Relaxed structures: YGaO3

In YGaO3, one Y atom in 8 was replaced by Ti or La. All runs used one cell of 40 atoms, in which the atoms and the lattice relaxed.

YGaO3 (Pnma), relaxed in vdW-DF3-opt1 (Quantum ESPRESSO):
{"group": "Pnma", "cell": {"a": 5.56, "b": 7.544, "c": 5.248}, "sites": [["Ga", "4a", 0, 0, 0], ["O", "4c", 0.0372, 0.75, 0.1102], ["O", "8d", 0.1952, 0.556, 0.6927], ["Y", "4c", 0.0702, 0.25, 0.4806]]}

Ti substituting for Y in YGaO3 (Pnma), 1 in 8, spin-polarized, relaxed in HSE06 (our DFT code):
40
Lattice="-5.4991 0 -5.2182 5.4972 0 -5.2162 -0.001 -7.5289 -5.2172" pbc="T T T"
Ga 0.001 -7.508 -15.628
O -0.989 -7.041 -13.976
Ti 0.412 -5.647 -13.249
Ga -2.714 -7.51 -13.029
Ga 2.716 -7.512 -13.034
O -0.208 -5.647 -11.176
Ga 0.001 -7.499 -10.489
Ga 0.001 -3.795 -10.489
Y -2.375 -5.647 -10.348
Y 3.116 -5.647 -10.347
O 0.188 -1.875 -9.873
O 1.678 -7.114 -9.423
O -3.892 -7.038 -9.361
O -3.892 -4.255 -9.361
O 1.678 -4.18 -9.423
O -1.095 -7.082 -8.871
O -1.095 -4.212 -8.871
O 4.51 -4.253 -8.758
O -2.537 -1.878 -8.388
O 2.961 -1.887 -8.387
Y 0.381 -5.647 -7.92
Ga -2.782 -3.781 -7.818
Ga 2.785 -3.784 -7.811
Y -0.357 -1.915 -7.729
O -3.097 -5.647 -7.253
O 2.534 -5.647 -7.263
O 1.088 -3.377 -6.796
O -4.397 -3.28 -6.795
O 1.101 -0.484 -6.794
O -1.679 -3.39 -6.218
O 3.818 -3.334 -6.214
O -1.68 -0.431 -6.215
O 3.819 -0.375 -6.217
O -0.229 -5.647 -5.805
Y -3.128 -1.902 -5.318
Y 2.37 -1.862 -5.317
Ga 0.003 -3.785 -5.194
O 0.189 -1.89 -4.656
Y -0.356 -1.85 -2.512
O 1.089 -0.388 -1.579

Ti substituting for Y in YGaO3 (Pnma), 1 in 8, spin-polarized, relaxed in PBEsol (our DFT code):
40
Lattice="-5.5104 0 -5.2102 5.5037 0 -5.2032 -0.0033 -7.5183 -5.2067" pbc="T T T"
Ga -0.006 -7.495 -15.596
O -0.988 -7.024 -13.94
Ti 0.421 -5.639 -13.224
Ga -2.722 -7.5 -13.004
Ga 2.715 -7.499 -13.006
O -0.219 -5.639 -11.168
Ga -0.002 -7.485 -10.47
Ga -0.002 -3.792 -10.47
Y -2.373 -5.639 -10.326
Y 3.131 -5.639 -10.315
O 0.185 -1.874 -9.844
O 1.681 -7.101 -9.411
O 1.681 -4.176 -9.411
O -3.903 -7.015 -9.345
O -3.903 -4.262 -9.345
O -1.096 -7.068 -8.847
O -1.096 -4.21 -8.847
O 4.522 -4.253 -8.73
O -2.544 -1.877 -8.382
O 2.963 -1.883 -8.378
Y 0.39 -5.639 -7.914
Ga -2.789 -3.778 -7.803
Ga 2.788 -3.777 -7.794
Y -0.372 -1.915 -7.708
O -3.117 -5.639 -7.222
O 2.535 -5.639 -7.24
O 1.085 -3.369 -6.788
O -4.412 -3.27 -6.793
O 1.095 -0.489 -6.789
O -1.689 -3.38 -6.2
O 3.816 -3.326 -6.19
O -1.691 -0.433 -6.194
O 3.818 -0.379 -6.196
O -0.237 -5.639 -5.813
Y -3.146 -1.9 -5.313
Y 2.361 -1.859 -5.31
Ga 0.001 -3.783 -5.183
O 0.188 -1.885 -4.637
Y -0.368 -1.844 -2.502
O 1.088 -0.39 -1.582

Ti substituting for Y in YGaO3 (Pnma), 1 in 8, spin-polarized, relaxed in r2SCAN (our DFT code):
40
Lattice="-5.5073 0 -5.2248 5.5057 0 -5.2232 -0.0008 -7.5318 -5.224" pbc="T T T"
Ga 0.002 -7.51 -15.648
O -0.991 -7.049 -13.993
Ti 0.417 -5.649 -13.258
Ga 2.721 -7.514 -13.051
Ga -2.718 -7.513 -13.046
O -0.204 -5.649 -11.182
Ga 0.001 -7.503 -10.502
Ga 0.001 -3.795 -10.502
Y -2.379 -5.649 -10.366
Y 3.124 -5.649 -10.357
O 0.18 -1.876 -9.894
O 1.679 -7.124 -9.436
O -3.897 -7.048 -9.374
O -3.897 -4.25 -9.374
O 1.679 -4.174 -9.436
O -1.097 -7.092 -8.881
O -1.097 -4.206 -8.881
O 4.517 -4.248 -8.768
O -2.55 -1.879 -8.391
O 2.957 -1.887 -8.391
Y 0.38 -5.649 -7.93
Ga -2.785 -3.784 -7.828
Ga 2.789 -3.784 -7.821
Y -0.358 -1.914 -7.741
O -3.09 -5.649 -7.266
O 2.544 -5.649 -7.283
O 1.093 -3.382 -6.804
O -4.405 -3.294 -6.808
O 1.102 -0.472 -6.807
O -1.679 -3.395 -6.226
O 3.824 -3.342 -6.221
O -1.682 -0.424 -6.222
O 3.827 -0.37 -6.225
O -0.22 -5.649 -5.808
Y -3.132 -1.902 -5.323
Y 2.374 -1.864 -5.323
Ga 0.003 -3.788 -5.2
O 0.181 -1.89 -4.67
Y -0.357 -1.852 -2.517
O 1.093 -0.384 -1.58

Ti substituting for Y in YGaO3 (Pnma), 1 in 8, spin-polarized, relaxed in r2SCAN+rVV10 (our DFT code):
40
Lattice="-5.4972 0 -5.2107 5.4956 0 -5.2091 -0.0008 -7.5073 -5.2099" pbc="T T T"
Ga 0.001 -7.485 -15.606
O -0.989 -7.028 -13.953
Ti 0.42 -5.63 -13.219
Ga -2.713 -7.49 -13.012
Ga 2.717 -7.489 -13.016
O -0.201 -5.63 -11.149
Ga 0.002 -7.479 -10.472
Ga 0.002 -3.782 -10.472
Y -2.374 -5.63 -10.34
Y 3.12 -5.63 -10.327
O 0.174 -1.871 -9.871
O 1.675 -7.104 -9.413
O -3.888 -7.029 -9.353
O -3.888 -4.232 -9.353
O 1.675 -4.157 -9.413
O -1.094 -7.072 -8.853
O -1.094 -4.189 -8.853
O 4.509 -4.233 -8.743
O -2.549 -1.873 -8.366
O 2.947 -1.881 -8.365
Y 0.381 -5.63 -7.91
Ga -2.778 -3.772 -7.806
Ga 2.784 -3.771 -7.801
Y -0.358 -1.907 -7.719
O 2.543 -5.63 -7.267
O -3.082 -5.63 -7.247
O 1.091 -3.373 -6.788
O -4.399 -3.289 -6.794
O 1.098 -0.464 -6.793
O -1.676 -3.385 -6.206
O 3.817 -3.334 -6.202
O -1.679 -0.419 -6.203
O 3.82 -0.368 -6.206
O -0.216 -5.63 -5.792
Y -3.128 -1.893 -5.309
Y 2.368 -1.86 -5.308
Ga 0.003 -3.776 -5.186
O 0.175 -1.883 -4.661
Y -0.358 -1.846 -2.509
O 1.092 -0.381 -1.578

La substituting for Y in YGaO3 (Pnma), 1 in 8, relaxed in HSE06 (our DFT code):
40
Lattice="-5.5382 0 -5.2921 5.5229 0 -5.276 -0.0076 -7.573 -5.2841" pbc="T T T"
O -1.174 -7.215 -14.326
La 0.257 -5.68 -13.254
O -0.209 -5.68 -10.97
Y -2.421 -5.68 -10.464
Y 3.105 -5.68 -10.482
Ga -0.012 -3.76 -10.532
O 0.201 -1.889 -9.997
O -3.836 -7.201 -9.571
O -3.836 -4.158 -9.571
O 1.655 -7.152 -9.522
O 1.655 -4.207 -9.522
O 4.364 -4.145 -9.033
O -1.099 -7.184 -8.936
O -1.099 -4.175 -8.936
O -2.582 -1.89 -8.496
O 2.948 -1.896 -8.488
Y 0.352 -5.68 -8.041
Ga -2.774 -3.773 -7.928
Ga 2.731 -3.773 -7.933
Ga 2.756 -0.014 -7.92
Y -0.386 -1.896 -7.833
O -2.912 -5.68 -7.37
O 2.589 -5.68 -7.362
O 1.078 -3.365 -6.896
O -4.441 -3.35 -6.873
O 1.089 -0.437 -6.865
O 3.869 -3.389 -6.338
O -1.673 -3.339 -6.339
O -1.662 -0.398 -6.347
O 3.857 -0.447 -6.331
O -0.21 -5.68 -5.852
Y -3.126 -1.873 -5.379
Y 2.405 -1.914 -5.371
Ga -0.009 -3.779 -5.309
Ga -0.005 -0.027 -5.248
O 0.209 -1.898 -4.713
Ga 2.738 -0.014 -2.649
Y -0.379 -1.89 -2.549
O 1.086 -0.421 -1.612
Ga -0.001 -0.007 -0.025

La substituting for Y in YGaO3 (Pnma), 1 in 8, relaxed in PBEsol (our DFT code):
40
Lattice="-5.5433 0 -5.2791 5.532 0 -5.2672 -0.0056 -7.5691 -5.2732" pbc="T T T"
O -1.17 -7.203 -14.29
La 0.273 -5.677 -13.234
O -0.206 -5.677 -10.957
Y 3.121 -5.677 -10.453
Ga -0.006 -3.758 -10.511
Y -2.411 -5.677 -10.439
O 0.204 -1.888 -9.965
O -3.835 -7.19 -9.556
O -3.835 -4.163 -9.556
O 1.664 -7.144 -9.506
O 1.664 -4.21 -9.506
O 4.374 -4.151 -9.011
O -1.097 -7.177 -8.916
O -1.097 -4.177 -8.916
O -2.58 -1.892 -8.486
O 2.957 -1.892 -8.48
Y 0.36 -5.677 -8.031
Ga -2.774 -3.773 -7.911
Ga 2.738 -3.77 -7.917
Ga 2.763 -0.012 -7.905
Y -0.391 -1.894 -7.81
O -2.917 -5.677 -7.344
O 2.589 -5.677 -7.339
O 1.081 -3.359 -6.887
O -4.445 -3.342 -6.864
O 1.093 -0.442 -6.858
O 3.876 -3.38 -6.32
O -1.677 -3.33 -6.32
O 3.86 -0.455 -6.315
O -1.662 -0.405 -6.326
O -0.206 -5.677 -5.848
Y -3.137 -1.871 -5.373
Y 2.4 -1.913 -5.367
Ga -0.008 -3.778 -5.298
Ga -0.001 -0.026 -5.238
O 0.21 -1.897 -4.692
Ga 2.743 -0.014 -2.644
Y -0.385 -1.891 -2.537
O 1.087 -0.426 -1.614
Ga -0.002 -0.007 -0.025

La substituting for Y in YGaO3 (Pnma), 1 in 8, relaxed in r2SCAN (our DFT code):
40
Lattice="-5.5428 0 -5.299 5.528 0 -5.2834 -0.0074 -7.5857 -5.2912" pbc="T T T"
O -1.179 -7.235 -14.348
La 0.249 -5.689 -13.27
O -0.196 -5.689 -10.972
Y -2.423 -5.689 -10.479
Y 3.106 -5.689 -10.498
Ga -0.009 -3.767 -10.547
O 0.189 -1.894 -10.019
O -3.844 -7.218 -9.583
O -3.844 -4.161 -9.583
O 1.654 -7.171 -9.532
O 1.654 -4.207 -9.532
O -1.104 -7.203 -8.952
O -1.104 -4.176 -8.952
O 4.364 -4.144 -9.049
O -2.596 -1.897 -8.496
O 2.939 -1.896 -8.488
Y 0.35 -5.689 -8.052
Ga -2.776 -3.781 -7.939
Ga 2.734 -3.778 -7.944
Ga 2.76 -0.012 -7.931
Y -0.384 -1.899 -7.844
O -2.907 -5.689 -7.39
O 2.601 -5.689 -7.381
O -4.437 -3.358 -6.881
O 1.085 -3.378 -6.904
O 1.098 -0.435 -6.873
O -1.674 -3.35 -6.351
O -1.656 -0.391 -6.356
O 3.879 -3.402 -6.348
O 3.862 -0.443 -6.343
O -0.195 -5.689 -5.848
Y -3.127 -1.876 -5.385
Y 2.409 -1.917 -5.377
Ga -0.01 -3.784 -5.317
Ga -0.002 -0.025 -5.255
O 0.197 -1.899 -4.728
Ga 2.741 -0.015 -2.653
Y -0.376 -1.894 -2.553
O 1.092 -0.414 -1.613
Ga -0.003 -0.009 -0.026

La substituting for Y in YGaO3 (Pnma), 1 in 8, relaxed in vdW-DF3-opt1 (Quantum ESPRESSO):
40
Lattice="-5.565 0 -5.2914 5.5522 0 -5.278 -0.0064 -7.5837 -5.2847" pbc="T T T"
O -1.172 -7.218 -14.316
La 0.276 -5.688 -13.26
O -0.204 -5.688 -10.976
Y -2.414 -5.688 -10.459
Y 3.138 -5.688 -10.478
Ga -0.008 -3.764 -10.533
O 0.204 -1.891 -9.983
O -3.847 -7.203 -9.585
O -3.847 -4.172 -9.585
O 1.674 -7.158 -9.535
O 1.674 -4.218 -9.535
O 4.393 -4.158 -9.025
O -1.096 -7.19 -8.926
O -1.096 -4.185 -8.926
O -2.594 -1.896 -8.508
O 2.965 -1.896 -8.501
Y 0.37 -5.688 -8.049
Ga -2.786 -3.78 -7.929
Ga 2.746 -3.777 -7.935
Ga 2.772 -0.012 -7.922
Y -0.402 -1.898 -7.828
O -2.928 -5.688 -7.358
O 2.602 -5.688 -7.349
O 1.079 -3.364 -6.911
O -4.468 -3.346 -6.887
O 1.091 -0.446 -6.88
O 3.885 -3.388 -6.328
O -1.691 -3.336 -6.328
O 3.867 -0.456 -6.322
O -1.673 -0.403 -6.335
O -0.204 -5.688 -5.863
Y -3.155 -1.874 -5.385
Y 2.403 -1.918 -5.378
Ga -0.009 -3.784 -5.312
Ga -0.002 -0.028 -5.248
O 0.211 -1.9 -4.698
Ga 2.752 -0.014 -2.65
Y -0.395 -1.894 -2.543
O 1.085 -0.427 -1.626
Ga -0.003 -0.008 -0.027

La substituting for Y in YGaO3 (Pnma), 1 in 8, relaxed in r2SCAN+rVV10 (our DFT code):
40
Lattice="-5.527 0 -5.2883 5.5131 0 -5.2735 -0.007 -7.5652 -5.2809" pbc="T T T"
O -1.173 -7.219 -14.317
La 0.243 -5.674 -13.242
O -0.19 -5.674 -10.949
Y -2.416 -5.674 -10.458
Y 3.097 -5.674 -10.48
Ga -0.008 -3.757 -10.526
O 0.185 -1.889 -10.002
O -3.834 -7.199 -9.565
O -3.834 -4.149 -9.565
O 1.652 -7.155 -9.515
O 1.652 -4.192 -9.515
O 4.354 -4.129 -9.028
O -1.101 -7.188 -8.933
O -1.101 -4.16 -8.933
O -2.593 -1.891 -8.474
O 2.928 -1.892 -8.467
Y 0.349 -5.674 -8.036
Ga -2.769 -3.771 -7.924
Ga 2.728 -3.768 -7.929
Ga 2.751 -0.012 -7.916
Y -0.381 -1.895 -7.83
O -2.898 -5.674 -7.38
O 2.601 -5.674 -7.369
O -4.424 -3.352 -6.87
O 1.082 -3.374 -6.894
O 1.096 -0.431 -6.862
O 3.869 -3.396 -6.334
O -1.669 -3.344 -6.337
O -1.651 -0.386 -6.341
O 3.851 -0.438 -6.329
O -0.19 -5.674 -5.834
Y -3.117 -1.872 -5.372
Y 2.403 -1.91 -5.365
Ga -0.009 -3.774 -5.307
Ga -0.001 -0.026 -5.246
O 0.192 -1.894 -4.721
Ga 2.735 -0.014 -2.648
Y -0.374 -1.888 -2.549
O 1.089 -0.409 -1.614
Ga -0.002 -0.009 -0.026
